Relaxed surfaces of Sc4Sb3Te (P63/mmc)

Miller indices refer to the conventional cell with roughly a = 4.1 Å, c = 27.2 Å. A slab's termination, or an adsorbate's site, needn't be the most stable one. Unless it was free, the lattice is the bulk crystal's, which may come from another functional.

A (10-11) slab (18 Sb, 24 Sc and 6 Te atoms), relaxed in r2SCAN+rVV10 with the first 29 atoms held:
48
Lattice="4.1538 0 0 2.0769 27.225 0 0 0 29.7574" pbc="T T F"
Sc 2.077 24.321 11.689
Sc 4.154 17.311 11.964
Sb 4.154 2.051 12.35
Sc 2.077 10.63 12.283
Sc 4.154 20.912 12.444
Sb 2.077 15.584 12.944
Sb 4.154 25.799 13.096
Sb 4.154 8.789 13.248
Sc 2.077 3.461 13.747
Sb 2.077 22.322 13.842
Sc 4.154 13.743 13.908
Sc 2.077 7.062 14.227
Sc 4.154 0.052 14.503
Te 4.154 18.795 14.582
Sb 2.077 11.949 14.879
Te 4.154 5.103 15.176
Sc 4.154 23.846 15.255
Sc 2.077 16.836 15.53
Sc 4.154 10.154 15.849
Sb 2.077 1.575 15.915
Sc 2.077 20.437 16.01
Sb 4.154 15.109 16.51
Sb 2.077 25.324 16.662
Sb 2.077 8.314 16.814
Sc 4.154 2.985 17.313
Sb 4.154 21.847 17.408
Sc 2.077 13.268 17.474
Sc 4.154 6.587 17.793
Sc 4.154 26.801 18.068
Te 4.154 19.667 7.462
Sc 4.154 24.851 8.514
Sc 2.077 17.824 8.642
Sc 2.077 21.205 8.895
Sb 4.154 15.961 9.275
Sb 2.077 26.479 9.408
Sb 4.154 22.731 10.254
Sc 2.077 14.242 10.473
Sc 2.077 0.507 11.081
Te 2.077 19.272 11.106
Sb 4.154 12.325 11.156
Te 2.077 4.645 18.619
Sb 4.154 11.567 18.596
Sc 2.077 9.644 19.29
Sb 4.154 1.003 19.597
Sb 4.154 7.924 20.486
Sc 2.077 2.658 20.687
Sc 2.077 6.049 21.113
Te 4.154 4.184 22.205

A (10-18) slab (30 Sb, 40 Sc and 10 Te atoms), relaxed in r2SCAN+rVV10 with the first 30 atoms held:
80
Lattice="4.1538 0 0 0 39.4521 0 0 0 28.0236" pbc="T T F"
Sc 2.077 11.233 11.935
Sc 0 26.077 11.988
Sb 0 13.269 12.353
Sb 0 23.167 12.39
Te 2.077 37.944 12.371
Sc 2.077 15.226 12.687
Sc 2.077 34.952 12.687
Sc 0 0.609 12.876
Sc 0 20.335 12.876
Sb 2.077 2.566 13.21
Te 0 17.343 13.192
Sb 2.077 32.12 13.173
Sc 0 4.602 13.628
Sc 2.077 29.21 13.575
Sb 2.077 6.606 14.012
Sb 2.077 26.332 14.012
Sc 0 8.609 14.396
Sc 2.077 23.453 14.448
Sb 2.077 10.645 14.813
Te 0 35.32 14.832
Sb 2.077 20.543 14.851
Sc 0 12.602 15.147
Sc 0 32.328 15.147
Sc 2.077 17.711 15.337
Sc 2.077 37.437 15.337
Sb 0 29.496 15.633
Te 2.077 14.719 15.652
Sb 0 39.394 15.671
Sc 0 26.586 16.036
Sc 2.077 1.978 16.089
Te 2.077 3.544 7.428
Sc 0 5.65 8.044
Sc 2.077 0.631 8.094
Sb 2.077 7.706 8.112
Sb 2.077 37.27 8.066
Sc 0 9.717 8.795
Sb 2.077 11.81 8.932
Sb 2.077 31.533 8.888
Sc 2.077 34.4 8.909
Sc 0 13.757 9.58
Sb 2.077 15.899 9.734
Sc 2.077 28.749 9.738
Sb 2.077 25.837 9.756
Te 0 1.098 9.974
Sc 0 37.557 10.107
Sc 2.077 3.214 10.384
Sc 0 17.772 10.38
Sc 2.077 23.159 10.539
Te 2.077 20.032 10.582
Sb 0 34.747 10.747
Sb 0 5.169 10.793
Sc 0 31.822 11.004
Sc 2.077 7.207 11.121
Sb 0 9.212 11.567
Sb 0 28.965 11.592
Sb 0 23.699 16.431
Sb 0 3.999 16.456
Sc 2.077 6.004 16.903
Sc 0 20.841 17.019
Sb 0 8.042 17.23
Sb 0 17.917 17.277
Te 2.077 32.631 17.441
Sc 2.077 29.504 17.485
Sc 2.077 9.998 17.639
Sc 0 34.891 17.643
Sc 0 15.106 17.917
Te 0 12.113 18.05
Sc 2.077 23.914 18.286
Sb 2.077 26.827 18.267
Sb 2.077 36.764 18.29
Sc 0 38.907 18.443
Sb 2.077 1.402 19.091
Sc 2.077 18.263 19.115
Sb 2.077 21.13 19.135
Sc 0 3.495 19.228
Sb 2.077 5.505 19.912
Sc 2.077 12.58 19.93
Sc 0 7.562 19.979
Sb 2.077 15.393 19.957
Te 2.077 9.667 20.595

A (0001) slab (12 Sb, 16 Sc and 4 Te atoms), relaxed in r2SCAN+rVV10:
32
Lattice="4.1538 0 0 0 7.1947 0 0 0 41.8863" pbc="T T F"
Te 2.077 1.395 7.46
Sc 0 0.275 9.162
Sc 2.077 3.374 9.443
Sb 2.077 5.978 10.639
Sb 0 2.388 11.019
Sc 0 4.869 12.52
Sc 2.077 1.092 12.602
Sb 2.077 3.583 14.156
Sb 0 7.171 14.236
Sc 0 2.408 15.843
Sc 2.077 5.946 15.855
Sb 2.077 1.178 17.531
Sb 0 4.777 17.555
Sc 2.077 3.57 19.122
Sc 0 7.181 19.122
Te 0 2.377 20.948
Te 2.077 5.974 20.939
Sc 2.077 3.584 22.764
Sc 0 7.167 22.764
Sb 2.077 1.18 24.331
Sb 0 4.775 24.356
Sc 0 2.349 26.031
Sc 2.077 6.005 26.044
Sb 2.077 3.574 27.651
Sb 0 7.181 27.73
Sc 0 4.69 29.285
Sc 2.077 1.272 29.366
Sb 2.077 5.985 30.867
Sb 0 2.381 31.248
Sc 0 6.971 32.443
Sc 2.077 3.872 32.725
Te 0 4.992 34.426

A (10-17) slab (24 Sb, 32 Sc and 8 Te atoms), relaxed in r2SCAN+rVV10 with the first 27 atoms held:
64
Lattice="4.1538 0 0 2.0769 36.9101 0 0 0 26.4244" pbc="T T F"
Te 2.077 20.524 11.084
Sb 4.154 29.548 11.303
Te 4.154 1.66 11.522
Sc 2.077 3.807 11.885
Sc 4.154 26.705 11.93
Sc 2.077 35.606 12.036
Sb 4.154 5.782 12.088
Sc 2.077 7.84 12.369
Sb 4.154 23.828 12.526
Sb 4.154 9.865 12.618
Sb 2.077 32.813 12.71
Sc 2.077 11.89 12.868
Sb 4.154 13.949 13.149
Sc 4.154 21.035 13.2
Sc 2.077 29.936 13.306
Sc 2.077 15.924 13.351
Te 4.154 18.07 13.714
Sb 2.077 27.093 13.933
Te 4.154 36.116 14.152
Sc 4.154 1.352 14.515
Sc 2.077 24.25 14.561
Sb 2.077 3.327 14.718
Sc 4.154 33.152 14.667
Sc 4.154 5.386 14.999
Sb 2.077 7.411 15.248
Sb 2.077 21.373 15.156
Sb 4.154 30.359 15.34
Sb 4.154 0.405 7.304
Sc 2.077 34.709 8.314
Sb 2.077 31.843 8.498
Te 2.077 4.135 8.915
Sc 2.077 1.148 9.105
Sc 4.154 6.162 9.326
Sb 2.077 8.214 9.314
Sc 2.077 29.142 9.505
Sc 4.154 10.221 9.824
Sb 2.077 12.309 9.832
Sb 2.077 26.249 9.772
Sb 4.154 35.278 10.139
Sc 4.154 14.272 10.35
Sb 2.077 16.406 10.363
Sc 4.154 32.361 10.578
Sc 2.077 23.626 10.706
Sc 4.154 18.3 10.909
Sc 4.154 9.453 15.557
Sb 2.077 11.514 15.721
Sc 4.154 27.342 15.811
Sc 4.154 13.494 16.018
Sc 2.077 18.603 15.978
Te 2.077 15.628 16.26
Sb 4.154 24.649 16.69
Te 2.077 33.802 16.897
Sc 4.154 21.798 16.957
Sc 4.154 36.019 16.98
Sc 2.077 30.987 17.07
Sb 4.154 0.972 17.529
Sc 2.077 3.099 17.524
Sb 4.154 19.02 17.988
Sb 4.154 5.061 18.051
Sc 2.077 7.146 18.051
Sc 4.154 16.208 18.108
Sc 2.077 11.241 18.499
Sb 4.154 9.189 18.588
Te 4.154 13.37 18.987

A (10-13) slab (24 Sb, 32 Sc and 8 Te atoms), relaxed in r2SCAN+rVV10 with the first 41 atoms held:
64
Lattice="4.1538 0 0 2.0769 29.0642 0 0 0 31.9217" pbc="T T F"
Sb 4.154 5.858 11.934
Te 2.077 16.567 12.342
Sc 2.077 3.944 12.46
Sb 4.154 20.168 12.491
Sb 2.077 23.721 12.621
Sc 4.154 14.434 12.781
Sb 4.154 27.275 12.75
Te 4.154 1.812 12.899
Sb 2.077 12.52 13.307
Sc 4.154 10.499 13.79
Sc 4.154 17.808 14.13
Sc 2.077 21.298 14.235
Sb 2.077 8.521 14.291
Sc 4.154 24.809 14.347
Sc 2.077 28.299 14.451
Sc 4.154 6.543 14.791
Sb 2.077 4.523 15.275
Te 4.154 15.231 15.682
Sc 4.154 2.608 15.8
Sb 2.077 18.832 15.831
Sb 4.154 22.386 15.961
Sc 2.077 13.099 16.121
Sb 2.077 25.939 16.09
Te 2.077 0.476 16.239
Sb 4.154 11.184 16.647
Sc 2.077 9.163 17.13
Sc 2.077 16.472 17.47
Sb 4.154 7.186 17.631
Sc 4.154 19.962 17.575
Sc 2.077 23.473 17.687
Sc 4.154 26.963 17.791
Sc 2.077 5.208 18.131
Sb 4.154 3.187 18.615
Te 2.077 13.895 19.023
Sc 2.077 1.272 19.14
Sb 4.154 17.496 19.171
Sb 2.077 21.05 19.301
Sb 4.154 24.603 19.431
Sc 4.154 11.763 19.461
Te 2.077 28.205 19.579
Sb 2.077 9.849 19.987
Sc 4.154 20.644 7.665
Sc 2.077 23.772 7.885
Te 4.154 17.89 8.861
Sb 4.154 25.211 9.18
Sb 2.077 21.434 9.344
Sc 2.077 15.759 9.612
Sb 4.154 13.812 9.815
Sc 2.077 11.829 10.578
Sb 4.154 9.812 10.794
Sc 2.077 19.047 10.801
Sc 4.154 22.67 10.939
Sc 2.077 26.072 11.108
Sc 2.077 7.901 11.563
Sc 4.154 7.83 20.353
Sc 4.154 22.192 20.846
Sb 2.077 5.938 21.12
Sc 2.077 25.639 21.201
Sc 4.154 3.944 21.323
Sb 2.077 2.004 22.093
Sc 4.154 0.088 22.237
Sb 2.077 22.889 22.822
Te 4.154 27.095 22.98
Sc 4.154 24.414 23.693

A (10-17) slab (24 Sb, 32 Sc and 8 Te atoms), relaxed in r2SCAN+rVV10 with the first 27 atoms held:
64
Lattice="4.1538 0 0 2.0769 36.9101 0 0 0 25.2014" pbc="T T F"
Sc 2.077 8.715 10.662
Sc 4.154 31.613 10.707
Sc 4.154 3.604 10.813
Sb 4.154 10.69 10.865
Sc 2.077 12.749 11.146
Sb 4.154 28.736 11.303
Sb 4.154 14.774 11.395
Sb 4.154 0.811 11.487
Sc 2.077 16.799 11.645
Sb 4.154 18.857 11.926
Sc 4.154 25.943 11.977
Sc 2.077 20.832 12.128
Sc 2.077 34.845 12.083
Te 4.154 22.979 12.491
Sb 2.077 32.002 12.71
Te 2.077 4.115 12.929
Sc 4.154 6.261 13.292
Sc 2.077 29.159 13.338
Sc 2.077 1.15 13.443
Sb 2.077 8.236 13.495
Sc 4.154 10.295 13.776
Sb 2.077 26.282 13.933
Sb 2.077 12.32 14.025
Sb 4.154 35.267 14.117
Sc 4.154 14.344 14.275
Sb 2.077 16.403 14.556
Sc 2.077 23.489 14.607
Sb 2.077 36.601 7.351
Te 2.077 8.894 7.661
Sc 4.154 11.02 8.109
Sb 2.077 13.067 8.077
Sc 2.077 33.979 8.337
Sc 2.077 6.081 8.53
Sb 2.077 31.107 8.529
Sc 4.154 15.104 8.599
Sb 2.077 17.194 8.612
Sb 2.077 3.349 8.782
Sc 4.154 19.173 9.128
Sb 2.077 21.311 9.141
Sc 2.077 0.415 9.282
Sc 2.077 28.501 9.491
Sc 4.154 23.217 9.665
Te 2.077 25.459 9.729
Sb 4.154 34.477 10.159
Te 4.154 6.598 10.397
Sc 4.154 18.375 14.79
Sc 4.154 32.414 14.805
Te 2.077 20.506 15.019
Sb 4.154 29.391 15.475
Te 4.154 1.735 15.707
Sc 2.077 3.969 15.757
Sc 4.154 26.435 15.763
Sc 2.077 35.727 15.884
Sb 4.154 5.845 16.302
Sc 2.077 7.965 16.294
Sb 4.154 23.799 16.721
Sb 4.154 9.937 16.818
Sc 2.077 12.015 16.823
Sc 4.154 21.009 16.872
Sc 2.077 30.492 16.958
Sb 2.077 33.158 16.96
Sb 4.154 14.052 17.349
Sc 2.077 16.092 17.316
Te 4.154 18.221 17.784

A (10-12) slab (18 Sb, 24 Sc and 6 Te atoms), relaxed in r2SCAN+rVV10:
48
Lattice="4.1538 0 0 0 27.9289 0 0 0 27.645" pbc="T T F"
Te 0 18.818 7.621
Sc 2.077 16.87 8.583
Sb 0 14.965 8.943
Sc 0 23.547 9.134
Sc 2.077 20.142 9.243
Sb 0 0.71 9.867
Sc 2.077 13.119 9.859
Sb 2.077 25.091 10.132
Sb 0 11.164 10.251
Sb 0 21.38 10.824
Sc 2.077 9.364 11.15
Te 2.077 17.949 11.246
Sc 2.077 1.757 11.418
Sb 0 7.355 11.544
Sc 0 26.475 11.71
Sc 0 15.898 11.808
Sc 2.077 22.939 12.272
Sc 2.077 5.649 12.471
Sb 2.077 14.068 12.51
Te 0 3.52 12.919
Sc 0 19.365 12.852
Sc 0 12.148 13.168
Sb 2.077 27.674 13.423
Sb 2.077 10.258 13.823
Sb 0 24.222 13.823
Sb 2.077 20.771 14.222
Sc 0 8.367 14.477
Te 0 16.995 14.726
Sc 0 1.15 14.793
Sb 2.077 6.447 15.135
Sc 2.077 14.867 15.174
Sc 2.077 25.506 15.373
Sc 0 4.617 15.837
Sc 0 21.97 15.936
Sb 0 13.16 16.101
Sc 2.077 18.758 16.227
Te 2.077 2.566 16.399
Sc 2.077 11.151 16.495
Sb 0 27.065 16.821
Sb 0 9.352 17.394
Sb 2.077 23.353 17.513
Sc 2.077 7.396 17.786
Sb 0 19.806 17.778
Sc 2.077 0.374 18.402
Sc 0 24.897 18.511
Sb 0 5.55 18.702
Sc 2.077 3.646 19.062
Te 0 1.697 20.024

A (10-14) slab (24 Sb, 32 Sc and 8 Te atoms), relaxed in r2SCAN+rVV10 with the first 32 atoms held:
64
Lattice="4.1538 0 0 0 30.5829 0 0 0 29.7375" pbc="T T F"
Sc 2.077 28.09 11.942
Te 2.077 18.424 12.224
Sc 0 0.965 12.427
Sc 0 16.256 12.427
Sb 2.077 14.296 12.74
Sb 0 21.987 12.765
Sc 0 12.234 13
Sb 2.077 10.214 13.282
Sb 2.077 25.505 13.282
Sc 0 8.193 13.563
Sb 2.077 6.132 13.823
Sb 0 29.023 13.799
Sc 0 4.171 14.136
Sc 0 19.463 14.136
Te 2.077 2.004 14.34
Sc 2.077 22.92 14.621
Sc 0 26.398 15.116
Te 0 16.731 15.398
Sc 2.077 14.564 15.601
Sc 2.077 29.855 15.601
Sb 0 12.604 15.915
Sb 2.077 20.295 15.939
Sc 2.077 10.542 16.174
Sb 0 8.521 16.456
Sb 0 23.813 16.456
Sc 2.077 6.501 16.737
Sb 0 4.439 16.997
Sb 2.077 27.331 16.973
Sc 2.077 2.479 17.311
Sc 2.077 17.77 17.311
Te 0 0.311 17.514
Sc 0 21.228 17.795
Sb 0 1.399 7.38
Sc 2.077 2.347 9.023
Sc 0 29.731 9.039
Te 0 20.085 9.053
Sb 0 15.958 9.427
Sc 2.077 17.934 9.424
Sb 0 11.885 9.953
Sc 2.077 13.917 9.955
Sb 0 27.057 10.005
Sb 0 7.824 10.479
Sc 2.077 9.909 10.487
Sb 2.077 0.09 10.706
Te 0 3.727 10.976
Sc 2.077 5.941 11.046
Sc 2.077 20.979 10.983
Sc 0 24.744 11.596
Sc 2.077 24.574 18.142
Sc 0 12.794 18.692
Te 2.077 15.008 18.761
Sc 0 28.339 18.755
Sb 0 18.645 19.032
Sc 0 8.826 19.251
Sb 2.077 10.911 19.258
Sb 2.077 22.261 19.732
Sc 0 4.818 19.782
Sb 2.077 6.85 19.785
Sc 0 0.801 20.313
Sb 2.077 2.777 20.31
Sc 0 16.388 20.715
Sc 2.077 19.587 20.699
Te 2.077 29.232 20.685
Sb 2.077 17.336 22.358

A (10-19) slab (30 Sb, 40 Sc and 10 Te atoms), relaxed in r2SCAN+rVV10 with the first 35 atoms held:
80
Lattice="4.1538 0 0 2.0769 42.1481 0 0 0 28.3358" pbc="T T F"
Te 2.077 19.407 11.673
Sb 4.154 8.639 11.865
Te 4.154 40.02 12.057
Sc 4.154 37.015 12.197
Sc 2.077 10.617 12.365
Sb 4.154 34.159 12.517
Sc 4.154 31.231 12.749
Sc 2.077 42.104 12.684
Sb 4.154 12.625 12.901
Sb 4.154 28.332 13.016
Sb 2.077 1.891 13.132
Sc 2.077 14.559 13.348
Sc 4.154 25.433 13.284
Sb 4.154 22.504 13.516
Sc 4.154 3.898 13.668
Sc 4.154 19.649 13.836
Te 4.154 16.643 13.976
Sb 2.077 5.876 14.168
Te 2.077 37.257 14.36
Sc 2.077 34.251 14.5
Sc 4.154 7.854 14.668
Sb 2.077 31.396 14.82
Sc 4.154 39.341 14.988
Sc 2.077 28.467 15.052
Sb 2.077 9.862 15.204
Sb 2.077 25.568 15.32
Sb 2.077 41.275 15.435
Sc 2.077 22.669 15.587
Sc 4.154 11.796 15.651
Sb 2.077 19.741 15.819
Sc 2.077 1.135 15.971
Sc 2.077 16.885 16.139
Te 2.077 13.88 16.279
Sb 4.154 3.113 16.471
Te 4.154 34.494 16.663
Te 2.077 3.25 7.418
Sb 4.154 39.685 7.707
Sc 2.077 0.332 7.918
Sc 4.154 5.302 8.16
Sb 4.154 33.993 8.186
Sb 2.077 7.345 8.34
Sc 4.154 36.827 8.392
Sb 4.154 28.398 8.639
Sc 4.154 31.257 8.895
Sc 4.154 9.31 9.129
Sb 2.077 11.382 9.402
Sc 4.154 25.85 9.398
Te 4.154 0.659 9.824
Sc 2.077 39.826 9.769
Sc 4.154 13.285 10.16
Sc 2.077 34.072 10.341
Sb 2.077 36.989 10.254
Sc 2.077 2.731 10.355
Sb 2.077 15.398 10.439
Sb 2.077 31.177 10.757
Sb 4.154 4.655 10.876
Sc 2.077 28.272 10.896
Sb 2.077 25.152 11.124
Sc 4.154 17.209 11.217
Sc 2.077 6.662 11.315
Sc 2.077 22.304 11.714
Sc 4.154 31.311 16.658
Sc 2.077 5.135 17.029
Sc 2.077 36.689 17.126
Sc 4.154 25.671 17.162
Sb 4.154 28.592 17.291
Sb 4.154 7.219 17.468
Sc 4.154 19.978 17.647
Sb 4.154 22.835 17.747
Sb 4.154 38.49 17.895
Sc 4.154 14.262 18.146
Sc 2.077 9.238 18.175
Sb 4.154 17.064 18.234
Sc 2.077 40.611 18.173
Te 4.154 11.364 18.606
Sb 2.077 0.332 18.921
Sc 4.154 2.416 19.198
Sb 2.077 4.323 19.929
Sc 4.154 6.416 20.165
Te 2.077 8.285 20.876

A (10-16) slab (24 Sb, 32 Sc and 8 Te atoms), relaxed in r2SCAN+rVV10 with the first 30 atoms held:
64
Lattice="4.1538 0 0 0 34.5562 0 0 0 26.6376" pbc="T T F"
Sc 2.077 30.602 11.072
Te 0 2.273 11.446
Sc 2.077 4.44 11.644
Sc 0 21.719 11.644
Sb 0 6.425 11.696
Sc 2.077 8.499 11.82
Sb 0 10.537 11.914
Sb 2.077 27.815 11.914
Sc 2.077 12.575 12.009
Sb 0 14.65 12.132
Sc 2.077 16.634 12.184
Sc 0 33.912 12.184
Te 0 18.802 12.382
Sc 2.077 25.028 12.756
Sb 0 31.179 13.069
Sb 2.077 22.205 13.569
Sc 0 28.356 13.882
Te 2.077 0.026 14.255
Sc 0 2.194 14.453
Sb 2.077 4.178 14.505
Sc 2.077 19.472 14.453
Sc 0 6.252 14.629
Sb 2.077 8.29 14.723
Sb 0 25.569 14.723
Sc 0 10.328 14.818
Sb 2.077 12.403 14.941
Sc 0 14.387 14.993
Sc 2.077 31.665 14.993
Te 2.077 16.555 15.192
Sc 0 22.782 15.565
Sb 0 0.789 7.315
Sc 0 32.85 8.533
Te 2.077 4.544 8.656
Sb 2.077 8.623 8.742
Sc 0 6.587 8.914
Sb 2.077 12.713 8.945
Sb 0 30.021 8.954
Sc 2.077 1.599 9.087
Sc 0 10.646 9.1
Sb 2.077 16.786 9.148
Sc 2.077 23.618 9.132
Sc 0 14.684 9.317
Te 2.077 20.861 9.488
Sc 0 18.667 9.559
Sc 0 27.496 10.095
Sb 2.077 33.458 10.33
Sb 0 24.569 10.695
Sb 2.077 28.815 15.943
Sb 0 19.926 16.308
Sc 2.077 25.888 16.543
Sc 2.077 0.16 17.078
Te 0 32.523 17.149
Sc 2.077 4.144 17.321
Sb 0 2.042 17.49
Sc 2.077 8.181 17.537
Sc 0 29.766 17.505
Sc 0 17.229 17.551
Sb 0 6.115 17.693
Sc 2.077 12.241 17.723
Sb 2.077 23.363 17.683
Sb 0 10.205 17.896
Te 0 14.284 17.982
Sc 2.077 20.534 18.105
Sb 2.077 18.039 19.322

A (11-24) slab (36 Sb, 48 Sc and 12 Te atoms), relaxed in r2SCAN+rVV10:
96
Lattice="7.1947 0 0 0 28.2361 0 0 0 27.7259" pbc="T T F"
Sb 4.397 9.686 7.769
Sb 2.798 23.804 7.769
Sc 6.59 8.147 7.94
Sc 0.604 22.266 7.94
Sc 2.185 11.26 8.733
Sb 7.126 12.947 8.715
Sc 5.009 25.378 8.733
Sb 0.068 27.065 8.715
Te 5.781 5.703 8.91
Te 1.414 19.822 8.91
Sc 3.569 7.5 9.623
Sc 3.626 21.618 9.623
Sc 2.323 0.249 9.719
Sb 4.617 1.966 9.702
Sc 4.872 14.367 9.719
Sb 2.578 16.084 9.702
Sb 1.115 8.993 9.951
Sb 6.079 23.111 9.951
Sc 5.936 10.719 10.32
Sc 1.259 24.837 10.32
Sc 6.829 3.475 10.534
Sc 0.365 17.593 10.534
Te 2.196 5.158 10.791
Te 4.998 19.276 10.791
Sb 3.572 12.227 10.958
Sb 3.623 26.345 10.958
Sc 1.234 13.893 11.275
Sc 5.96 28.011 11.275
Sc 7.06 6.873 11.441
Sc 0.135 20.992 11.441
Sb 1.052 1.41 11.946
Sb 4.733 8.495 11.939
Sb 6.142 15.529 11.946
Sb 2.462 22.613 11.939
Sc 3.505 2.85 12.234
Sc 3.689 16.968 12.234
Sc 2.34 10.055 12.479
Sc 4.854 24.173 12.479
Sb 7.189 11.677 12.815
Sb 0.005 25.795 12.815
Te 5.818 4.621 12.956
Te 1.377 18.739 12.956
Sc 3.392 6.322 13.305
Sc 3.802 20.44 13.305
Sc 4.837 13.232 13.385
Sc 2.357 27.35 13.385
Sb 4.683 0.762 13.823
Sb 2.511 14.881 13.823
Sb 1.086 7.856 13.903
Sb 6.109 21.974 13.903
Sc 5.955 9.505 14.341
Sc 1.24 23.623 14.341
Sc 6.99 2.296 14.421
Sc 0.205 16.414 14.421
Te 2.22 3.998 14.769
Te 4.974 18.116 14.769
Sb 3.603 11.059 14.91
Sb 3.592 25.177 14.91
Sc 1.257 12.681 15.247
Sc 5.938 26.799 15.247
Sc 7.103 5.769 15.492
Sc 0.092 19.887 15.492
Sb 1.136 0.123 15.787
Sb 4.65 7.208 15.78
Sb 6.059 14.241 15.787
Sb 2.545 21.326 15.78
Sc 3.463 1.745 16.285
Sc 3.732 15.863 16.285
Sc 2.363 8.843 16.451
Sc 4.832 22.961 16.451
Sb 0.026 10.509 16.768
Sb 7.169 24.627 16.768
Te 5.794 3.46 16.935
Te 1.401 17.578 16.935
Sc 3.232 5.143 17.192
Sc 3.963 19.261 17.192
Sc 4.856 12.018 17.406
Sc 2.338 26.136 17.406
Sb 2.482 13.744 17.774
Sb 4.713 27.862 17.774
Sb 1.019 6.653 18.024
Sc 5.92 8.37 18.007
Sb 6.175 20.771 18.024
Sc 1.274 22.488 18.007
Sc 7.166 1.118 18.103
Sc 0.028 15.237 18.103
Te 2.183 2.915 18.816
Te 5.011 17.033 18.816
Sb 3.666 9.789 19.011
Sc 1.412 11.477 18.993
Sb 3.529 23.907 19.011
Sc 5.783 25.595 18.993
Sc 2.993 0.471 19.786
Sc 4.202 14.589 19.786
Sb 6.395 13.051 19.957
Sb 0.799 27.169 19.957

A (10-14) slab (24 Sb, 32 Sc and 8 Te atoms), relaxed in r2SCAN+rVV10:
64
Lattice="4.1538 0 0 0 30.5829 0 0 0 29.0619" pbc="T T F"
Sc 0 19.388 7.757
Sc 2.077 22.398 8.104
Te 0 16.576 8.743
Sb 0 12.51 9.274
Sc 2.077 14.437 9.32
Sb 2.077 20.022 9.517
Sb 0 23.69 9.486
Sb 0 8.484 9.662
Sc 2.077 10.488 9.811
Sb 2.077 27.238 9.978
Sb 0 4.433 10.115
Sc 2.077 6.488 10.216
Te 0 0.408 10.654
Sc 2.077 2.475 10.705
Sc 2.077 17.537 10.79
Sc 0 21.184 11.196
Sc 2.077 24.74 11.332
Sc 0 28.154 11.679
Te 2.077 14.939 12.15
Sc 0 12.808 12.277
Sb 0 18.515 12.526
Sb 2.077 10.874 12.624
Sc 0 8.815 12.656
Sb 2.077 22.132 12.93
Sb 2.077 6.825 13.033
Sc 0 4.799 13.11
Sb 0 25.628 13.246
Sc 0 0.763 13.535
Sb 2.077 2.776 13.503
Te 2.077 29.201 13.791
Sc 0 16.074 14.05
Sc 2.077 19.496 14.351
Sc 0 23.051 14.711
Sc 2.077 26.474 15.012
Te 0 13.346 15.271
Sc 2.077 11.202 15.527
Sb 0 9.189 15.559
Sb 2.077 16.92 15.816
Sb 0 5.14 16.029
Sc 2.077 7.166 15.952
Sb 0 20.416 16.132
Sb 0 1.091 16.438
Sc 2.077 3.15 16.406
Sb 2.077 24.032 16.536
Sc 2.077 29.739 16.785
Te 0 27.609 16.912
Sc 2.077 14.394 17.383
Sc 0 17.808 17.73
Sc 2.077 21.364 17.865
Sc 0 25.011 18.272
Sc 0 9.49 18.357
Te 2.077 11.557 18.408
Sc 0 5.477 18.846
Sb 2.077 7.532 18.947
Sb 0 15.309 19.084
Sc 0 1.477 19.251
Sb 2.077 3.481 19.4
Sb 0 22.525 19.545
Sb 2.077 18.858 19.576
Sc 0 28.111 19.742
Sb 2.077 30.037 19.788
Te 2.077 25.971 20.318
Sc 0 20.15 20.958
Sc 2.077 23.159 21.305

A (11-26) slab (36 Sb, 48 Sc and 12 Te atoms), relaxed in r2SCAN+rVV10:
96
Lattice="7.1947 0 0 0 29.7246 0 0 0 27.5975" pbc="T T F"
Sc 1.741 22.052 7.875
Sb 3.849 23.727 7.947
Sb 2.721 19.498 8.332
Sc 3.058 3.334 8.447
Sc 0.389 18.049 8.377
Sb 0.854 4.848 8.492
Te 2.238 0.793 9.107
Te 1.313 15.564 9.073
Sc 6.066 25.031 9.167
Sc 4.73 21.311 9.45
Sb 1.12 26.716 9.353
Sb 2.424 11.784 9.463
Sc 5.853 6.289 9.667
Sb 3.598 7.901 9.842
Sc 3.514 17.255 10.038
Sb 0.037 22.642 9.987
Sc 0.024 2.474 10.063
Sc 0.2 13.12 10.431
Sb 5.942 18.82 10.43
Sc 3.315 28.105 10.412
Sb 4.742 3.889 10.569
Sc 2.382 24.311 10.621
Sc 1.402 9.509 10.837
Te 4.884 14.838 10.914
Te 5.844 29.72 10.899
Sc 2.377 5.586 11.19
Sc 1.238 20.27 11.168
Sb 6.061 10.867 11.386
Sb 4.694 25.83 11.483
Sc 0.047 16.499 11.645
Sc 3.497 1.608 11.79
Sb 0.046 7.08 11.946
Sc 3.648 12.32 11.931
Sb 3.545 21.891 11.911
Sc 7.153 27.215 11.986
Sb 1.166 3.157 12.498
Sc 4.78 8.499 12.504
Sb 2.396 17.96 12.5
Sc 5.971 23.353 12.569
Te 1.288 14.037 12.939
Te 2.26 28.884 12.955
Sc 4.813 19.507 13.057
Sc 5.943 4.667 13.159
Sb 1.125 24.898 13.26
Sb 2.49 10.07 13.404
Sc 7.027 0.804 13.552
Sc 3.697 15.654 13.596
Sb 3.587 6.18 13.842
Sb 7.184 20.993 13.755
Sc 0.1 11.519 14.001
Sc 3.43 26.369 14.045
Sb 6.088 17.103 14.194
Sb 4.722 2.274 14.338
Sc 2.345 22.506 14.438
Sc 1.216 7.666 14.541
Te 5.857 28.013 14.642
Te 4.886 13.135 14.658
Sc 2.374 3.82 15.028
Sb 5.993 9.213 15.097
Sc 1.183 18.674 15.094
Sb 4.763 24.015 15.1
Sc 3.556 29.682 15.612
Sb 7.142 5.281 15.687
Sc 0.051 14.853 15.667
Sb 3.644 20.093 15.651
Sc 7.094 25.564 15.807
Sc 3.644 10.674 15.953
Sb 1.096 1.343 16.114
Sb 2.464 16.306 16.211
Sc 4.835 6.903 16.43
Sc 5.974 21.587 16.408
Te 1.287 12.335 16.683
Te 2.247 27.178 16.699
Sc 4.999 17.663 16.761
Sc 5.98 2.861 16.976
Sb 1.144 23.283 17.028
Sb 2.344 8.353 17.168
Sc 3.797 14.052 17.166
Sc 6.913 28.792 17.185
Sc 3.621 24.699 17.534
Sb 3.634 4.53 17.611
Sc 7.111 9.918 17.56
Sb 0.001 19.272 17.756
Sc 2.255 20.884 17.93
Sc 1.133 5.861 18.148
Sb 6.021 15.389 18.135
Sb 4.718 0.457 18.244
Sc 2.469 2.142 18.43
Te 4.911 11.609 18.525
Te 5.835 26.38 18.491
Sb 4.452 22.324 19.106
Sc 3.986 9.124 19.22
Sc 6.655 23.839 19.15
Sb 6.319 7.674 19.265
Sb 0.252 3.446 19.651
Sc 5.338 5.121 19.723
